Relaxed structures from a DFT study of the coincidence interface of Cu(111) with Ti-terminated TiN(111)

They can include metastable forms and reference structures, such as a clean host or a free molecule. Learned potentials proposed many of the starting structures, and made any amorphous part.

A slab (Cu47N27Ti36), relaxed in r2SCAN with the first 18 atoms held:
110
Lattice="7.5849 4.3791 0 -7.5849 4.3791 0 0 0 28.646" pbc="T T F"
N 0.843 1.461 21.426
N -1.686 2.921 21.426
N 3.371 2.921 21.426
N -4.214 4.381 21.426
N 0.843 4.381 21.426
N 5.899 4.381 21.426
N -1.686 5.84 21.426
N 3.371 5.84 21.426
N 0.843 7.3 21.426
Ti 0 0.002 22.647
Ti -2.528 1.461 22.647
Ti 2.528 1.461 22.647
Ti -5.057 2.921 22.647
Ti 0 2.921 22.647
Ti 5.057 2.921 22.647
Ti -2.528 4.381 22.647
Ti 2.528 4.381 22.647
Ti 0 5.84 22.647
Cu 1.237 0.746 6.918
Cu -2.568 2.932 6.917
Cu -0.035 2.938 6.893
Cu 2.493 2.947 6.899
Cu 5.022 2.938 6.894
Cu -3.835 5.127 6.916
Cu -1.306 5.123 6.898
Cu 1.227 5.136 6.916
Cu 3.761 5.134 6.917
Cu 6.294 5.123 6.9
Cu -0.031 7.311 6.918
Cu 2.494 7.317 6.946
Cu -1.294 2.198 8.937
Cu 1.236 2.217 8.937
Cu 3.75 2.218 8.938
Cu -2.578 4.39 8.937
Cu -0.046 4.399 8.936
Cu 2.493 4.415 8.937
Cu 5.035 4.398 8.939
Cu 7.565 4.388 8.941
Cu -1.304 6.576 8.939
Cu -5.091 4.397 8.99
Cu 1.23 6.588 8.99
Cu 3.758 6.586 8.989
Cu -0.019 1.448 10.971
Cu 2.495 1.483 11.023
Cu -1.334 3.673 10.966
Cu 1.248 3.693 10.969
Cu 3.738 3.7 10.969
Cu 6.322 3.665 10.974
Cu -2.581 5.828 10.971
Cu -0.038 5.853 11.023
Cu 5.03 5.853 11.023
Cu -6.336 3.661 11.072
Cu -3.841 3.654 11.066
Cu 2.492 5.876 11.067
Cu -0.046 2.944 12.895
Cu 5.01 2.943 12.897
Cu 1.236 0.752 13.12
Cu -2.561 2.933 13.116
Cu 2.499 2.942 13.105
Cu -3.834 5.097 13.119
Cu -1.308 5.139 13.105
Cu 1.238 5.123 13.117
Cu 6.299 5.108 13.106
Cu 3.75 5.156 13.119
Cu -0.003 7.311 13.122
Ti -5.058 2.922 15.127
Ti 0 0.003 15.326
Ti -2.533 1.465 15.326
Ti 2.525 1.461 15.328
Ti 0.003 2.919 15.324
Ti -2.533 4.379 15.324
Ti 2.525 4.385 15.324
Ti 0 5.841 15.328
Ti -2.525 7.299 15.323
N -3.39 2.921 16.449
N -5.892 4.366 16.448
N 1.693 5.857 16.448
N -0.844 1.464 16.478
N 1.684 2.922 16.48
N -0.843 4.378 16.476
N 4.213 4.381 16.473
N -3.373 5.841 16.475
N -0.842 7.3 16.477
Ti 0.84 1.464 17.693
Ti -1.683 2.921 17.693
Ti 3.368 2.922 17.696
Ti -4.219 4.373 17.672
Ti 0.841 4.378 17.693
Ti 5.9 4.383 17.697
Ti -1.686 5.838 17.697
Ti 3.365 5.848 17.672
Ti 0.851 7.301 17.673
N -2.533 1.463 18.96
N -5.057 2.921 18.953
N -0.001 2.921 18.96
N 5.056 2.921 18.962
N -7.582 4.378 18.961
N -2.533 4.379 18.961
N 2.529 4.385 18.961
N -5.056 5.837 18.961
N 0.002 5.843 18.961
Ti -0.843 1.461 20.241
Ti -3.372 2.921 20.235
Ti 1.685 2.921 20.241
Ti -5.899 4.38 20.236
Ti -0.843 4.381 20.241
Ti 4.213 4.382 20.24
Ti -3.372 5.839 20.24
Ti 1.686 5.841 20.236
Ti -0.842 7.3 20.239

A slab (Cu48N27Ti36), relaxed in r2SCAN with the first 18 atoms held:
111
Lattice="7.5849 4.3791 0 -7.5849 4.3791 0 0 0 28.646" pbc="T T F"
N -0.843 1.46 21.426
N -3.371 2.919 21.426
N 1.686 2.919 21.426
N -5.899 4.379 21.426
N -0.843 4.379 21.426
N 4.214 4.379 21.426
N -3.371 5.839 21.426
N 1.686 5.839 21.426
N -0.843 7.299 21.426
Ti 0 0 22.647
Ti -2.528 1.46 22.647
Ti 2.528 1.46 22.647
Ti -5.057 2.919 22.647
Ti 0 2.919 22.647
Ti 5.057 2.919 22.647
Ti -2.528 4.379 22.647
Ti 2.528 4.379 22.647
Ti 0 5.839 22.647
Cu -2.973 2.23 6.866
Cu -0.443 2.231 6.866
Cu 2.084 2.23 6.866
Cu -6.765 4.422 6.866
Cu -4.236 4.42 6.866
Cu -1.709 4.422 6.866
Cu 0.82 4.42 6.866
Cu 3.348 4.422 6.866
Cu 5.877 4.42 6.866
Cu -2.971 6.61 6.866
Cu -0.444 6.609 6.866
Cu 2.086 6.61 6.866
Cu -1.705 1.502 8.902
Cu 0.82 1.501 8.911
Cu -5.503 3.693 8.903
Cu -2.975 3.688 8.902
Cu -0.446 3.693 8.903
Cu 2.082 3.688 8.902
Cu 4.611 3.693 8.903
Cu -4.233 5.881 8.902
Cu -1.708 5.88 8.911
Cu 0.823 5.881 8.902
Cu 3.348 5.88 8.911
Cu -0.446 8.067 8.902
Cu -0.439 0.743 10.96
Cu -4.266 2.967 10.964
Cu -1.712 2.963 10.957
Cu 0.791 2.967 10.964
Cu 3.345 2.963 10.957
Cu -2.967 5.122 10.96
Cu 2.09 5.122 10.96
Cu -5.478 5.172 10.96
Cu -0.421 5.172 10.96
Cu 4.635 5.172 10.96
Cu -1.737 7.346 10.964
Cu 0.816 7.342 10.957
Cu -0.522 2.12 13.021
Cu -3.034 2.344 13.036
Cu 2.023 2.344 13.036
Cu -6.631 4.426 13.021
Cu -1.574 4.426 13.021
Cu 3.483 4.426 13.021
Cu -3.05 6.499 13.021
Cu 2.006 6.499 13.021
Cu -0.506 6.723 13.036
Cu -4.233 4.414 13.1
Cu 0.824 4.414 13.1
Cu 5.88 4.414 13.1
Ti -5.037 2.947 15.309
Ti 0.02 2.947 15.309
Ti 5.076 2.947 15.309
Ti -2.562 4.376 15.307
Ti 2.494 4.376 15.307
Ti 7.551 4.376 15.307
Ti -5.042 5.814 15.31
Ti 0.015 5.814 15.31
Ti 5.071 5.814 15.31
N 0.842 1.459 16.451
N -1.685 2.92 16.451
N 3.372 2.92 16.451
N -4.215 4.38 16.495
N 0.842 4.38 16.495
N 5.899 4.38 16.495
N -1.686 5.838 16.451
N 3.37 5.838 16.451
N 0.844 7.299 16.451
Ti -0.84 1.464 17.687
Ti -3.369 2.915 17.688
Ti 1.688 2.915 17.688
Ti -5.905 4.379 17.687
Ti -0.849 4.379 17.687
Ti 4.208 4.379 17.687
Ti -3.368 5.844 17.687
Ti 1.688 5.844 17.687
Ti -0.84 7.294 17.688
N -0.001 0 18.96
N -2.528 1.459 18.96
N 2.529 1.459 18.96
N -5.056 2.92 18.96
N 0 2.92 18.96
N 5.057 2.92 18.96
N -2.529 4.379 18.96
N 2.528 4.379 18.96
N 0 5.838 18.96
Ti 0.843 1.46 20.24
Ti -1.686 2.919 20.24
Ti 3.371 2.919 20.24
Ti -4.214 4.379 20.236
Ti 0.843 4.379 20.236
Ti 5.899 4.379 20.236
Ti -1.686 5.839 20.24
Ti 3.371 5.839 20.24
Ti 0.843 7.299 20.24

A slab (Cu49N27Ti36), relaxed in r2SCAN with the first 18 atoms held:
112
Lattice="7.5849 4.3791 0 -7.5849 4.3791 0 0 0 28.646" pbc="T T F"
N 0.843 1.46 21.426
N -1.686 2.92 21.426
N 3.371 2.92 21.426
N -4.214 4.379 21.426
N 0.843 4.379 21.426
N 5.899 4.379 21.426
N -1.686 5.839 21.426
N 3.371 5.839 21.426
N 0.843 7.299 21.426
Ti 0 0 22.647
Ti -2.528 1.46 22.647
Ti 2.528 1.46 22.647
Ti -5.057 2.92 22.647
Ti 0 2.92 22.647
Ti 5.056 2.92 22.647
Ti -2.528 4.379 22.647
Ti 2.528 4.379 22.647
Ti 0 5.839 22.647
Cu 0.003 1.419 6.766
Cu -3.798 3.605 6.766
Cu -1.262 3.607 6.772
Cu 1.27 3.609 6.777
Cu 3.794 3.599 6.766
Cu -5.057 5.793 6.781
Cu -2.528 5.786 6.778
Cu -0.001 5.794 6.795
Cu 2.524 5.794 6.771
Cu 5.056 5.794 6.762
Cu -1.263 7.979 6.772
Cu 1.256 7.987 6.777
Cu -2.536 2.885 8.792
Cu 0.012 2.882 8.802
Cu 2.529 2.872 8.821
Cu -6.322 5.066 8.822
Cu -3.796 5.063 8.821
Cu -1.271 5.064 8.834
Cu 1.267 5.058 8.833
Cu 3.786 5.052 8.792
Cu 6.334 5.065 8.793
Cu -2.527 7.24 8.803
Cu 0.002 7.259 8.834
Cu 2.514 7.26 8.801
Cu -1.269 2.181 10.797
Cu 5.091 4.324 10.798
Cu 3.762 6.505 10.795
Cu 1.249 2.126 10.888
Cu -5.036 4.33 10.884
Cu -0.051 4.33 10.889
Cu 2.509 4.282 10.911
Cu -2.568 4.379 10.912
Cu -3.8 6.55 10.884
Cu 1.288 6.477 10.888
Cu -1.24 6.569 10.89
Cu 0.056 8.724 10.916
Cu 5.053 5.809 12.742
Cu -0.171 1.829 12.999
Cu -4.048 3.284 12.989
Cu -1.664 3.636 13.044
Cu 4.208 3.571 12.99
Cu 6.524 3.964 13.044
Cu 2.711 5.468 13.03
Cu 2.054 2.783 13.104
Cu -5.978 4.756 13.103
Cu -3.674 5.549 13.106
Cu 0.534 4.52 13.202
Cu -1.413 6.005 13.208
Cu 0.865 6.951 13.196
Ti -2.526 1.461 15.255
Ti 2.529 1.459 15.33
Ti 0.01 2.933 15.305
Ti -7.566 4.379 15.308
Ti -2.536 4.393 15.309
Ti 2.52 4.363 15.307
Ti -2.519 7.281 15.305
Ti 2.511 7.299 15.303
Ti 0.001 5.839 15.353
N -0.845 1.462 16.444
N -3.372 2.914 16.444
N 4.219 4.38 16.442
N 1.683 2.919 16.481
N -5.897 4.376 16.48
N -0.849 4.376 16.478
N -3.369 5.841 16.481
N 1.693 5.833 16.477
N -0.841 7.306 16.478
Ti 0.84 1.46 17.688
Ti -1.69 2.913 17.676
Ti 3.374 2.922 17.688
Ti -4.212 4.375 17.688
Ti 0.844 4.375 17.698
Ti 5.897 4.387 17.675
Ti -1.689 5.841 17.698
Ti 3.379 5.837 17.675
Ti 0.847 7.301 17.697
N -0.002 0.001 18.96
N -2.528 1.46 18.955
N 2.529 1.46 18.96
N -5.053 2.917 18.96
N -0.003 2.918 18.96
N 5.057 2.923 18.96
N -2.528 4.376 18.96
N 2.531 4.381 18.96
N 0 5.839 18.966
Ti -0.844 1.46 20.237
Ti -3.371 2.919 20.237
Ti 1.686 2.919 20.24
Ti -5.899 4.38 20.24
Ti -0.843 4.378 20.24
Ti 4.215 4.38 20.237
Ti -3.371 5.839 20.24
Ti 1.687 5.839 20.24
Ti -0.843 7.3 20.24

A periodic cell (Cu84N27Ti36), relaxed in r2SCAN with the first 30 atoms held:
147
Lattice="7.5849 4.3791 0 -7.5849 4.3791 0 0 0 24.2582" pbc="T T T"
Cu -1.695 2.938 1.091
Cu 3.361 2.938 1.091
Cu 0.833 7.317 1.091
Cu -0.501 0.864 1.163
Cu -4.088 2.942 1.163
Cu 0.968 2.942 1.163
Cu -5.552 5.009 1.163
Cu -0.496 5.009 1.163
Cu 4.561 5.009 1.163
Cu -3.03 5.243 1.163
Cu 2.027 5.243 1.163
Cu -1.56 7.321 1.163
N 0.833 1.479 21.999
N -1.695 2.938 21.957
N 3.361 2.938 21.957
N -4.223 4.398 22
N 0.833 4.398 22
N 5.89 4.398 22
N -1.695 5.858 21.999
N 3.361 5.858 21.999
N 0.833 7.317 21.957
Ti -2.522 1.506 23.142
Ti 2.534 1.506 23.142
Ti -0.041 2.938 23.142
Ti 5.016 2.938 23.142
Ti -2.522 4.371 23.142
Ti 2.534 4.371 23.142
Ti 0.006 5.885 23.142
Ti 2.487 7.317 23.142
Ti 0.006 8.75 23.142
Cu -2.938 2.186 3.232
Cu -0.422 2.238 3.232
Cu 2.119 2.186 3.232
Cu -6.782 4.391 3.232
Cu -4.223 4.398 3.237
Cu -1.725 4.391 3.232
Cu 0.833 4.398 3.237
Cu 3.331 4.391 3.232
Cu 5.89 4.398 3.237
Cu -2.951 6.617 3.232
Cu -0.409 6.565 3.232
Cu 2.106 6.617 3.232
Cu -1.69 1.478 5.298
Cu 0.833 1.479 5.291
Cu -5.49 3.673 5.298
Cu -2.962 3.663 5.298
Cu -0.434 3.673 5.298
Cu 2.094 3.663 5.298
Cu 4.623 3.673 5.298
Cu -4.218 5.857 5.298
Cu -1.695 5.858 5.291
Cu 0.839 5.857 5.298
Cu 3.361 5.858 5.291
Cu -0.434 8.043 5.298
Cu -0.43 0.748 7.359
Cu -4.224 2.938 7.359
Cu -1.695 2.938 7.358
Cu 0.832 2.938 7.359
Cu 3.361 2.938 7.358
Cu -5.487 5.129 7.359
Cu -2.959 5.127 7.359
Cu -0.431 5.129 7.359
Cu 2.098 5.127 7.359
Cu 4.626 5.129 7.359
Cu -1.696 7.317 7.359
Cu 0.833 7.317 7.358
Cu -2.962 2.213 9.419
Cu -0.434 2.204 9.419
Cu 2.095 2.213 9.419
Cu -6.746 4.398 9.419
Cu -4.223 4.398 9.427
Cu -1.69 4.398 9.419
Cu 0.833 4.398 9.427
Cu 3.367 4.398 9.419
Cu 5.89 4.398 9.427
Cu -2.962 6.583 9.419
Cu -0.434 6.592 9.419
Cu 2.095 6.583 9.419
Cu -1.724 1.487 11.486
Cu 0.833 1.479 11.479
Cu -5.481 3.638 11.486
Cu -0.424 3.638 11.486
Cu 4.633 3.638 11.486
Cu -2.937 3.689 11.486
Cu 2.12 3.689 11.486
Cu -4.253 5.867 11.486
Cu -1.695 5.858 11.479
Cu 0.804 5.867 11.486
Cu 3.361 5.858 11.479
Cu -0.409 8.068 11.486
Cu -0.492 0.861 13.552
Cu -4.096 2.935 13.552
Cu -1.695 2.938 13.642
Cu 0.961 2.935 13.552
Cu 3.361 2.938 13.642
Cu -5.554 5.019 13.552
Cu -0.498 5.019 13.552
Cu 4.559 5.019 13.552
Cu -3.02 5.24 13.552
Cu 2.037 5.24 13.552
Cu -1.567 7.314 13.552
Cu 0.833 7.317 13.642
Ti -2.522 1.508 15.84
Ti 2.534 1.508 15.84
Ti -0.043 2.937 15.84
Ti 5.014 2.937 15.84
Ti -2.52 4.37 15.84
Ti 2.536 4.37 15.84
Ti 0.006 5.887 15.84
Ti 2.486 7.316 15.84
Ti 0.008 8.749 15.84
N -0.847 1.469 16.996
N -3.391 2.939 16.996
N 1.665 2.939 16.996
N -5.903 4.407 16.996
N -0.847 4.407 16.996
N 4.21 4.407 16.996
N -3.376 5.848 16.996
N 1.681 5.848 16.996
N -0.863 7.318 16.996
Ti 0.833 1.479 18.218
Ti -1.695 2.938 18.226
Ti 3.361 2.938 18.226
Ti -4.223 4.398 18.217
Ti 0.833 4.398 18.217
Ti 5.89 4.398 18.217
Ti -1.695 5.858 18.218
Ti 3.361 5.858 18.218
Ti 0.833 7.317 18.226
N -0.01 0.019 19.49
N -2.538 1.479 19.49
N 2.519 1.479 19.49
N -5.066 2.938 19.49
N -0.01 2.938 19.49
N 5.047 2.938 19.49
N -2.538 4.398 19.49
N 2.519 4.398 19.49
N -0.009 5.858 19.49
Ti -0.85 1.474 20.76
Ti -3.386 2.938 20.76
Ti 1.671 2.938 20.76
Ti -5.906 4.402 20.76
Ti -0.85 4.402 20.76
Ti 4.207 4.402 20.76
Ti -3.378 5.853 20.76
Ti 1.679 5.853 20.76
Ti -0.858 7.317 20.76

A periodic cell (Cu83N27Ti36), relaxed in r2SCAN with the first 30 atoms held:
146
Lattice="7.5849 4.3791 0 -7.5849 4.3791 0 0 0 24.2582" pbc="T T T"
Cu -1.695 2.94 1.091
Cu 3.362 2.94 1.091
Cu 0.834 7.319 1.091
Cu -0.501 0.865 1.163
Cu -4.088 2.943 1.163
Cu 0.969 2.943 1.163
Cu -5.552 5.01 1.163
Cu -0.495 5.01 1.163
Cu 4.561 5.01 1.163
Cu -3.029 5.244 1.163
Cu 2.027 5.244 1.163
Cu -1.56 7.322 1.163
N 0.834 1.48 21.999
N -1.695 2.94 21.957
N 3.362 2.94 21.957
N -4.223 4.399 22
N 0.834 4.399 22
N 5.89 4.399 22
N -1.695 5.859 21.999
N 3.362 5.859 21.999
N 0.834 7.319 21.957
Ti -2.522 1.507 23.142
Ti 2.535 1.507 23.142
Ti -0.041 2.94 23.142
Ti 5.016 2.94 23.142
Ti -2.522 4.372 23.142
Ti 2.535 4.372 23.142
Ti 0.006 5.886 23.142
Ti 2.488 7.319 23.142
Ti 0.006 8.751 23.142
Cu -3.003 2.186 3.246
Cu -0.486 2.239 3.24
Cu 2.056 2.187 3.244
Cu -6.841 4.391 3.235
Cu -4.284 4.399 3.246
Cu -1.786 4.391 3.235
Cu 0.773 4.399 3.244
Cu 3.271 4.393 3.235
Cu 5.83 4.399 3.244
Cu -3.014 6.619 3.24
Cu -0.473 6.565 3.244
Cu 2.042 6.618 3.242
Cu -1.806 1.479 5.314
Cu 0.719 1.478 5.303
Cu -5.605 3.673 5.316
Cu -3.078 3.666 5.317
Cu -0.551 3.674 5.31
Cu 1.98 3.668 5.311
Cu 4.507 3.677 5.31
Cu -4.334 5.859 5.315
Cu -1.813 5.857 5.304
Cu 0.721 5.857 5.315
Cu 3.244 5.86 5.311
Cu -0.547 8.043 5.31
Cu -0.597 0.748 7.373
Cu -4.395 2.94 7.393
Cu -1.867 2.938 7.383
Cu 0.663 2.939 7.37
Cu 3.193 2.945 7.376
Cu -5.653 5.13 7.383
Cu -3.131 5.13 7.387
Cu -0.606 5.127 7.378
Cu 1.925 5.131 7.387
Cu 4.456 5.134 7.383
Cu -1.866 7.319 7.37
Cu 0.664 7.315 7.383
Cu -0.655 2.203 9.439
Cu 1.876 2.219 9.438
Cu -6.964 4.396 9.435
Cu 0.601 4.397 9.447
Cu 3.145 4.411 9.444
Cu 5.673 4.401 9.442
Cu -3.188 6.595 9.446
Cu -0.664 6.584 9.441
Cu -3.188 2.215 9.467
Cu -4.445 4.4 9.473
Cu -1.925 4.393 9.452
Cu 1.871 6.587 9.47
Cu -1.997 1.486 11.521
Cu 0.558 1.468 11.488
Cu -0.719 3.642 11.517
Cu -5.75 3.652 11.55
Cu 1.859 3.7 11.491
Cu 4.361 3.675 11.51
Cu -1.994 5.834 11.505
Cu -4.521 5.866 11.525
Cu 0.528 5.859 11.521
Cu -0.67 8.064 11.489
Cu -3.248 3.666 11.568
Cu 3.075 5.878 11.557
Cu 0.654 2.933 13.488
Cu -1.893 7.308 13.488
Cu -0.835 0.835 13.603
Cu 3.1 2.935 13.642
Cu -0.853 5.025 13.61
Cu -5.898 5.057 13.603
Cu -3.397 5.134 13.626
Cu 4.197 5.101 13.625
Cu 1.697 5.192 13.604
Cu 0.527 7.311 13.634
Cu -2.103 2.927 13.666
Ti -5.031 2.936 15.675
Ti 2.555 1.488 15.842
Ti -0.031 2.936 15.839
Ti 5.031 2.936 15.844
Ti -7.542 4.378 15.835
Ti 2.558 4.386 15.841
Ti 0.041 5.874 15.836
Ti -2.488 1.481 15.863
Ti -2.486 4.393 15.86
N -0.82 1.466 17.007
N -3.366 2.937 16.969
N 1.684 2.937 16.985
N -5.869 4.385 16.971
N -0.82 4.407 17.007
N 4.228 4.4 17.007
N -3.357 5.853 17.005
N 1.716 5.868 16.97
N -0.835 7.316 16.982
Ti 0.852 1.48 18.215
Ti -1.673 2.938 18.228
Ti 3.375 2.938 18.229
Ti -4.207 4.388 18.199
Ti 0.852 4.394 18.214
Ti 5.913 4.394 18.221
Ti -1.672 5.859 18.222
Ti 3.378 5.866 18.201
Ti 0.861 7.317 18.201
N 0.007 0.015 19.485
N -2.527 1.479 19.488
N 2.532 1.474 19.487
N -5.053 2.938 19.48
N 0.005 2.938 19.486
N 5.058 2.938 19.489
N -2.528 4.398 19.488
N 2.532 4.402 19.487
N 0.007 5.861 19.485
Ti -0.843 1.475 20.759
Ti -3.381 2.939 20.758
Ti 1.676 2.939 20.76
Ti -5.9 4.402 20.754
Ti -0.843 4.404 20.759
Ti 4.212 4.404 20.759
Ti -3.373 5.853 20.758
Ti 1.685 5.855 20.754
Ti -0.851 7.318 20.759

A periodic cell (Cu83N27Ti36), relaxed in r2SCAN with the first 30 atoms held:
146
Lattice="7.5849 4.3791 0 -7.5849 4.3791 0 0 0 24.2582" pbc="T T T"
Cu -1.699 2.941 1.091
Cu 3.358 2.941 1.091
Cu 0.83 7.32 1.091
Cu -0.505 0.867 1.163
Cu -4.092 2.944 1.163
Cu 0.965 2.944 1.163
Cu -5.556 5.012 1.163
Cu -0.499 5.012 1.163
Cu 4.557 5.012 1.163
Cu -3.033 5.246 1.163
Cu 2.023 5.246 1.163
Cu -1.564 7.324 1.163
N 0.83 1.481 21.999
N -1.699 2.941 21.957
N 3.358 2.941 21.957
N -4.227 4.401 22
N 0.83 4.401 22
N 5.886 4.401 22
N -1.699 5.86 21.999
N 3.358 5.86 21.999
N 0.83 7.32 21.957
Ti -2.526 1.508 23.142
Ti 2.531 1.508 23.142
Ti -0.044 2.941 23.142
Ti 5.012 2.941 23.142
Ti -2.526 4.374 23.142
Ti 2.531 4.374 23.142
Ti 0.003 5.888 23.142
Ti 2.484 7.32 23.142
Ti 0.003 8.753 23.142
Cu -2.94 2.189 3.236
Cu -0.425 2.24 3.24
Cu 2.114 2.189 3.24
Cu -6.785 4.395 3.24
Cu -4.227 4.401 3.242
Cu -1.727 4.392 3.236
Cu 0.83 4.401 3.242
Cu 3.327 4.392 3.236
Cu 5.886 4.401 3.242
Cu -2.956 6.619 3.236
Cu -0.413 6.57 3.236
Cu 2.102 6.621 3.236
Cu -1.693 1.48 5.309
Cu 0.83 1.481 5.31
Cu -5.493 3.677 5.309
Cu -2.963 3.666 5.304
Cu -0.435 3.675 5.31
Cu 2.09 3.667 5.309
Cu 4.618 3.674 5.304
Cu -4.223 5.859 5.31
Cu -1.699 5.86 5.294
Cu 0.835 5.863 5.304
Cu 3.358 5.86 5.294
Cu -0.438 8.047 5.31
Cu -0.434 0.75 7.382
Cu -4.223 2.94 7.366
Cu -1.694 2.939 7.369
Cu 0.828 2.941 7.382
Cu 3.354 2.938 7.369
Cu -5.491 5.132 7.382
Cu -2.959 5.125 7.368
Cu -0.432 5.137 7.368
Cu 2.093 5.134 7.366
Cu 4.619 5.128 7.366
Cu -1.706 7.319 7.368
Cu 0.829 7.325 7.369
Cu -2.96 2.213 9.426
Cu -4.229 4.403 9.442
Cu -1.682 4.396 9.43
Cu 0.829 4.398 9.442
Cu 3.358 4.397 9.426
Cu 5.889 4.402 9.442
Cu -2.975 6.578 9.43
Cu -0.439 6.607 9.43
Cu 2.091 6.592 9.426
Cu -0.424 2.194 9.457
Cu 2.074 2.211 9.457
Cu -6.746 4.418 9.457
Cu -1.723 1.487 11.487
Cu -5.484 3.647 11.487
Cu -0.409 3.607 11.493
Cu 4.629 3.635 11.49
Cu -2.935 3.694 11.49
Cu 2.111 3.689 11.487
Cu -4.295 5.87 11.493
Cu -1.699 5.86 11.485
Cu 0.795 5.873 11.49
Cu 3.358 5.86 11.485
Cu -0.392 8.104 11.493
Cu -0.467 0.866 13.521
Cu 0.945 2.912 13.521
Cu -5.574 5.046 13.521
Cu -0.505 5.007 13.55
Cu -3.035 5.253 13.55
Cu -1.557 7.321 13.55
Cu -4.104 2.947 13.551
Cu -1.698 2.927 13.635
Cu 3.346 2.947 13.635
Cu 4.566 5.021 13.551
Cu 2.027 5.234 13.551
Cu 0.841 7.328 13.635
Ti -2.53 1.512 15.837
Ti 2.53 1.507 15.823
Ti -0.043 2.941 15.823
Ti 5.01 2.939 15.836
Ti -2.523 4.373 15.836
Ti 2.536 4.375 15.837
Ti 0.002 5.89 15.836
Ti 2.482 7.315 15.837
Ti 0.001 8.754 15.823
N -0.851 1.475 16.985
N -3.394 2.942 16.994
N 1.664 2.94 16.985
N -5.909 4.409 16.985
N -0.849 4.409 16.991
N 4.206 4.409 16.994
N -3.38 5.85 16.991
N 1.677 5.851 16.994
N -0.867 7.322 16.991
Ti 0.83 1.481 18.209
Ti -1.697 2.941 18.221
Ti 3.357 2.939 18.221
Ti -4.228 4.401 18.212
Ti 0.83 4.399 18.212
Ti 5.887 4.401 18.212
Ti -1.699 5.86 18.215
Ti 3.358 5.86 18.218
Ti 0.828 7.322 18.221
N -0.013 0.022 19.486
N -2.541 1.482 19.488
N 2.515 1.481 19.486
N -5.07 2.941 19.488
N -0.013 2.941 19.486
N 5.044 2.941 19.487
N -2.542 4.401 19.487
N 2.515 4.4 19.488
N -0.013 5.86 19.487
Ti -0.853 1.477 20.758
Ti -3.389 2.941 20.759
Ti 1.667 2.941 20.758
Ti -5.91 4.405 20.758
Ti -0.853 4.405 20.758
Ti 4.203 4.405 20.759
Ti -3.382 5.856 20.758
Ti 1.675 5.856 20.759
Ti -0.861 7.32 20.758
